Relaxed crystal structures

NaLa3SiSe3 (I4132), relaxed in r2SCAN:
{"group": "I4_132", "cell": {"a": 12.338}, "sites": [["Si", "8a", 0.125, 0.125, 0.125], ["Na", "8b", 0.875, 0.875, 0.875], ["La", "24g", 0.125, 0.1235, 0.3735], ["Se", "24h", 0.125, 0.3735, 0.8765]]}

Ba3Si2Se2 (P21/m), relaxed in r2SCAN:
{"group": "P2_1/m", "cell": {"a": 6.653, "b": 6.657, "c": 22.014, "beta": 91.33}, "sites": [["Ba", "2e", 0.25, 0.75, 0.0532], ["Ba", "2e", 0.7338, 0.75, 0.1995], ["Ba", "2e", 0.2059, 0.25, 0.196], ["Ba", "2e", 0.7348, 0.25, 0.3486], ["Ba", "2e", 0.2415, 0.75, 0.3501], ["Ba", "2e", 0.2481, 0.25, 0.4995], ["Si", "2e", 0.5255, 0.25, 0.0834], ["Si", "4f", 0.8414, 0.0714, 0.09], ["Si", "2e", 0.7182, 0.25, 0.176], ["Se", "2e", 0.2425, 0.75, 0.2048], ["Se", "2e", 0.7427, 0.75, 0.3501], ["Se", "2e", 0.2345, 0.25, 0.3486], ["Se", "2e", 0.7475, 0.25, 0.4972]]}

BaSr7Si4Se6 (P21/m), relaxed in r2SCAN:
{"group": "P2_1/m", "cell": {"a": 6.299, "b": 6.318, "c": 27.557, "beta": 91.5}, "sites": [["Ba", "2e", 0.264, 0.75, 0.0425], ["Sr", "2e", 0.7267, 0.75, 0.1608], ["Sr", "2e", 0.1862, 0.25, 0.1566], ["Sr", "2e", 0.7194, 0.25, 0.2723], ["Sr", "2e", 0.2285, 0.75, 0.2733], ["Sr", "2e", 0.2356, 0.25, 0.3859], ["Sr", "2e", 0.7385, 0.75, 0.3867], ["Sr", "2e", 0.7492, 0.25, 0.4996], ["Si", "2e", 0.4906, 0.25, 0.0673], ["Si", "4f", 0.8198, 0.061, 0.0727], ["Si", "2e", 0.6935, 0.25, 0.1416], ["Se", "2e", 0.2315, 0.75, 0.1636], ["Se", "2e", 0.7291, 0.75, 0.2736], ["Se", "2e", 0.2194, 0.25, 0.2719], ["Se", "2e", 0.7354, 0.25, 0.3854], ["Se", "2e", 0.2387, 0.75, 0.3872], ["Se", "2e", 0.2491, 0.25, 0.4997]]}

BaSr4Si2Se4 (P21/m), relaxed in r2SCAN:
{"group": "P2_1/m", "cell": {"a": 6.331, "b": 6.338, "c": 34.061, "beta": 91.2}, "sites": [["Ba", "2e", 0.2627, 0.75, 0.0349], ["Ba", "2e", 0.1763, 0.25, 0.1287], ["Sr", "2e", 0.7221, 0.75, 0.1311], ["Sr", "2e", 0.713, 0.25, 0.2246], ["Sr", "2e", 0.2234, 0.75, 0.2245], ["Sr", "2e", 0.2279, 0.25, 0.3166], ["Sr", "2e", 0.7307, 0.75, 0.316], ["Sr", "2e", 0.7392, 0.25, 0.408], ["Sr", "2e", 0.2401, 0.75, 0.4083], ["Sr", "2e", 0.2498, 0.25, 0.5001], ["Si", "2e", 0.4868, 0.25, 0.0525], ["Si", "4f", 0.815, 0.0611, 0.0584], ["Si", "2e", 0.6801, 0.25, 0.1131], ["Se", "2e", 0.2301, 0.75, 0.1353], ["Se", "2e", 0.7242, 0.75, 0.2236], ["Se", "2e", 0.2141, 0.25, 0.2256], ["Se", "2e", 0.7276, 0.25, 0.3157], ["Se", "2e", 0.2309, 0.75, 0.3168], ["Se", "2e", 0.2392, 0.25, 0.4084], ["Se", "2e", 0.7401, 0.75, 0.408], ["Se", "2e", 0.7497, 0.25, 0.4998]]}

BaCa11Si4Se10 (P21/m), relaxed in r2SCAN:
{"group": "P2_1/m", "cell": {"a": 5.976, "b": 5.999, "c": 38.364, "beta": 91.23}, "sites": [["Ba", "2e", 0.2616, 0.75, 0.0297], ["Ca", "2e", 0.7172, 0.75, 0.116], ["Ca", "2e", 0.1691, 0.25, 0.1124], ["Ca", "2e", 0.7022, 0.25, 0.1914], ["Ca", "2e", 0.2126, 0.75, 0.1917], ["Ca", "2e", 0.2166, 0.25, 0.2683], ["Ca", "2e", 0.7197, 0.75, 0.2689], ["Ca", "2e", 0.7284, 0.25, 0.3457], ["Ca", "2e", 0.2292, 0.75, 0.3458], ["Ca", "2e", 0.2393, 0.25, 0.4228], ["Ca", "2e", 0.7396, 0.75, 0.4229], ["Ca", "2e", 0.7499, 0.25, 0.5], ["Si", "2e", 0.4649, 0.25, 0.0496], ["Si", "4f", 0.807, 0.0505, 0.0536], ["Si", "2e", 0.6747, 0.25, 0.1028], ["Se", "2e", 0.2198, 0.75, 0.1172], ["Se", "2e", 0.713, 0.75, 0.1921], ["Se", "2e", 0.2024, 0.25, 0.1908], ["Se", "2e", 0.7166, 0.25, 0.2682], ["Se", "2e", 0.2198, 0.75, 0.269], ["Se", "2e", 0.2283, 0.25, 0.3456], ["Se", "2e", 0.7293, 0.75, 0.3459], ["Se", "2e", 0.7393, 0.25, 0.4228], ["Se", "2e", 0.2396, 0.75, 0.4229], ["Se", "2e", 0.2499, 0.25, 0.5]]}

BaCa11Si4Se10 (P21/m), relaxed in r2SCANh:
{"group": "P2_1/m", "cell": {"a": 5.976, "b": 5.998, "c": 38.351, "beta": 91.19}, "sites": [["Ba", "2e", 0.2618, 0.75, 0.0297], ["Ca", "2e", 0.7175, 0.75, 0.1159], ["Ca", "2e", 0.1698, 0.25, 0.1124], ["Ca", "2e", 0.7032, 0.25, 0.1913], ["Ca", "2e", 0.2134, 0.75, 0.1917], ["Ca", "2e", 0.2176, 0.25, 0.2682], ["Ca", "2e", 0.7208, 0.75, 0.2689], ["Ca", "2e", 0.7292, 0.25, 0.3456], ["Ca", "2e", 0.2302, 0.75, 0.3458], ["Ca", "2e", 0.2397, 0.25, 0.4228], ["Ca", "2e", 0.74, 0.75, 0.4229], ["Ca", "2e", 0.7499, 0.25, 0.5], ["Si", "2e", 0.4666, 0.25, 0.0497], ["Si", "4f", 0.808, 0.0511, 0.0536], ["Si", "2e", 0.6755, 0.25, 0.1028], ["Se", "2e", 0.2201, 0.75, 0.1172], ["Se", "2e", 0.7136, 0.75, 0.1921], ["Se", "2e", 0.2034, 0.25, 0.1908], ["Se", "2e", 0.7176, 0.25, 0.2682], ["Se", "2e", 0.2209, 0.75, 0.269], ["Se", "2e", 0.2291, 0.25, 0.3456], ["Se", "2e", 0.7302, 0.75, 0.3458], ["Se", "2e", 0.7397, 0.25, 0.4228], ["Se", "2e", 0.24, 0.75, 0.4229], ["Se", "2e", 0.2499, 0.25, 0.4999]]}

Li4Mg2SiSe2 (P-3m1), relaxed in r2SCAN:
{"group": "P-3m1", "cell": {"a": 4.359, "c": 10.603}, "sites": [["Si", "1a", 0, 0, 0], ["Mg", "2d", "1/3", "2/3", 0.0835], ["Se", "2d", "1/3", "2/3", 0.3401], ["Li", "2c", 0, 0, 0.2531], ["Li", "2d", "1/3", "2/3", 0.5849]]}

BaSr8CaSi4Se8 (P21/m), relaxed in r2SCAN:
{"group": "P2_1/m", "cell": {"a": 6.275, "b": 6.271, "c": 33.635, "beta": 91.34}, "sites": [["Ba", "2e", 0.2601, 0.75, 0.0344], ["Sr", "2e", 0.1734, 0.25, 0.1273], ["Ca", "2e", 0.7208, 0.75, 0.1302], ["Sr", "2e", 0.7086, 0.25, 0.2198], ["Sr", "2e", 0.2201, 0.75, 0.2209], ["Sr", "2e", 0.225, 0.25, 0.3136], ["Sr", "2e", 0.7283, 0.75, 0.3132], ["Sr", "2e", 0.7378, 0.25, 0.4065], ["Sr", "2e", 0.2389, 0.75, 0.4069], ["Sr", "2e", 0.2497, 0.25, 0.5001], ["Si", "2e", 0.4824, 0.25, 0.0549], ["Si", "4f", 0.8102, 0.0583, 0.0608], ["Si", "2e", 0.6775, 0.25, 0.1166], ["Se", "2e", 0.23, 0.75, 0.1318], ["Se", "2e", 0.7212, 0.75, 0.2191], ["Se", "2e", 0.209, 0.25, 0.2208], ["Se", "2e", 0.7247, 0.25, 0.3128], ["Se", "2e", 0.2285, 0.75, 0.3142], ["Se", "2e", 0.2378, 0.25, 0.4069], ["Se", "2e", 0.7389, 0.75, 0.4065], ["Se", "2e", 0.7497, 0.25, 0.4998]]}

Sr11CaSi4Se10 (P21/m), relaxed in r2SCAN:
{"group": "P2_1/m", "cell": {"a": 6.268, "b": 6.259, "c": 39.561, "beta": 90.84}, "sites": [["Sr", "2e", 0.2562, 0.75, 0.0288], ["Sr", "2e", 0.1827, 0.25, 0.104], ["Ca", "2e", 0.7282, 0.75, 0.106], ["Sr", "2e", 0.7147, 0.25, 0.1823], ["Sr", "2e", 0.2257, 0.75, 0.1832], ["Sr", "2e", 0.2265, 0.25, 0.2622], ["Sr", "2e", 0.7296, 0.75, 0.2617], ["Sr", "2e", 0.7349, 0.25, 0.3412], ["Sr", "2e", 0.2359, 0.75, 0.3415], ["Sr", "2e", 0.2426, 0.25, 0.4207], ["Sr", "2e", 0.7428, 0.75, 0.4206], ["Sr", "2e", 0.7499, 0.25, 0.4999], ["Si", "2e", 0.4917, 0.25, 0.043], ["Si", "4f", 0.823, 0.0582, 0.0476], ["Si", "2e", 0.6888, 0.25, 0.0951], ["Se", "2e", 0.2401, 0.75, 0.1072], ["Se", "2e", 0.7268, 0.75, 0.1817], ["Se", "2e", 0.2152, 0.25, 0.1834], ["Se", "2e", 0.7263, 0.25, 0.2615], ["Se", "2e", 0.2298, 0.75, 0.2625], ["Se", "2e", 0.2349, 0.25, 0.3414], ["Se", "2e", 0.7359, 0.75, 0.3412], ["Se", "2e", 0.7425, 0.25, 0.4206], ["Se", "2e", 0.2429, 0.75, 0.4208], ["Se", "2e", 0.2499, 0.25, 0.5]]}

Li5AlSiSe2 (P-3m1), relaxed in r2SCAN:
{"group": "P-3m1", "cell": {"a": 4.191, "c": 21.052}, "sites": [["Si", "2d", "1/3", "2/3", 0.9207], ["Al", "2d", "1/3", "2/3", 0.0432], ["Li", "2c", 0, 0, 0.1307], ["Li", "2d", "1/3", "2/3", 0.789], ["Se", "2c", 0, 0, 0.2529], ["Li", "2d", "1/3", "2/3", 0.2942], ["Li", "2c", 0, 0, 0.3762], ["Se", "2d", "1/3", "2/3", 0.4176], ["Li", "2d", "1/3", "2/3", 0.5409]]}

BaSr8CaSi4Se8 (R-3m), relaxed in r2SCAN:
{"group": "R-3m", "cell": {"a": 4.309, "c": 117.244}, "sites": [["Ba", "3a", 0, 0, 0], ["Ca", "3b", 0, 0, 0.5], ["Si", "6c", 0, 0, 0.3566], ["Si", "6c", 0, 0, 0.3135], ["Sr", "6c", 0, 0, 0.0419], ["Sr", "6c", 0, 0, 0.4067], ["Sr", "6c", 0, 0, 0.2284], ["Sr", "6c", 0, 0, 0.1366], ["Se", "6c", 0, 0, 0.2757], ["Se", "6c", 0, 0, 0.0892], ["Se", "6c", 0, 0, 0.4541], ["Se", "6c", 0, 0, 0.1809]]}

BaSr8CaSi4Se8 (Pmn21), relaxed in r2SCAN:
{"group": "Pmn2_1", "cell": {"a": 6.271, "b": 33.612, "c": 6.275}, "sites": [["Ba", "2a", 0, 0.9657, 0.8183], ["Sr", "2a", 0, 0.127, 0.2207], ["Ca", "2a", 0, 0.8699, 0.2675], ["Sr", "2a", 0, 0.2196, 0.7433], ["Sr", "2a", 0, 0.7792, 0.755], ["Sr", "2a", 0, 0.3135, 0.2481], ["Sr", "2a", 0, 0.6869, 0.2515], ["Sr", "2a", 0, 0.4065, 0.7493], ["Sr", "2a", 0, 0.5931, 0.7502], ["Sr", "2a", 0, 0.5001, 0.2498], ["Si", "2a", 0, 0.0541, 0.5406], ["Si", "4b", 0.1917, 0.0609, 0.8676], ["Si", "2a", 0, 0.1164, 0.7247], ["Se", "2a", 0, 0.8683, 0.7769], ["Se", "2a", 0, 0.781, 0.2564], ["Se", "2a", 0, 0.2206, 0.2436], ["Se", "2a", 0, 0.3127, 0.748], ["Se", "2a", 0, 0.6859, 0.7516], ["Se", "2a", 0, 0.4068, 0.2494], ["Se", "2a", 0, 0.5935, 0.2503], ["Se", "2a", 0, 0.4998, 0.7499]]}
